Relaxed point defects in Y2Bi2O (C2/m)

Each is one defect in a periodic cell, named by the atoms that it adds and removes. Nearby atoms may have rearranged, and its site needn't be the most stable one. Unless it was free, the lattice is the bulk crystal's, which may come from another functional.

One Y vacancy (Bi20O10Y19), relaxed in r2SCAN+rVV10:
49
Lattice="-6.16 0 9.356 6.6142 -10.283 0.022 14.1365 -20.5659 18.8001" pbc="T T T"
Bi 3.913 -8.37 3.149
O 0.373 -4.109 3.665
Y 7.996 -12.265 3.915
Y 1.421 -6.184 3.917
Y 5.646 -10.283 5.397
O 6.686 -12.375 5.731
Bi 3.21 -8.202 6.131
Y 7.808 -12.352 7.573
Y 1.212 -6.199 7.555
Bi 5.618 -10.283 8.789
Bi -1 -4.179 8.78
Bi 8.494 -14.408 10.008
Bi 1.878 -8.286 9.974
Bi -4.736 -1.997 9.952
Y 6.27 -12.352 11.226
Y -0.314 -6.232 11.2
Bi 10.903 -16.421 12.593
Bi 4.289 -14.428 12.571
Bi 4.338 -10.283 12.633
O 14.043 -22.631 13.093
O 7.442 -16.457 13.065
Y 8.489 -14.382 13.317
O 0.98 -10.283 13.263
Y 1.836 -8.301 13.271
Y 6.105 -16.453 14.828
Y 12.723 -22.612 14.89
O 13.774 -20.566 15.118
O 7.145 -14.393 15.088
O 0.526 -8.191 15.087
Bi 10.294 -16.445 15.63
Bi 3.68 -14.404 15.608
Bi 10.321 -20.566 15.703
Y 14.895 -24.65 16.977
Y 8.262 -18.497 16.951
Bi 6.068 -16.387 18.18
Bi 19.343 -28.965 18.293
Bi 12.729 -22.45 18.271
Bi 15.563 -26.724 19.408
Bi 8.944 -20.566 19.379
Y 13.368 -24.617 20.622
Y 6.724 -18.497 20.604
Bi 11.435 -22.479 21.927
O 7.883 -18.501 22.449
Y 8.928 -20.566 22.686
Y 13.173 -24.679 24.228
Y 6.563 -18.519 24.246
O 14.213 -26.739 24.488
Bi 10.733 -22.647 24.909
Y 8.809 -20.566 26.32
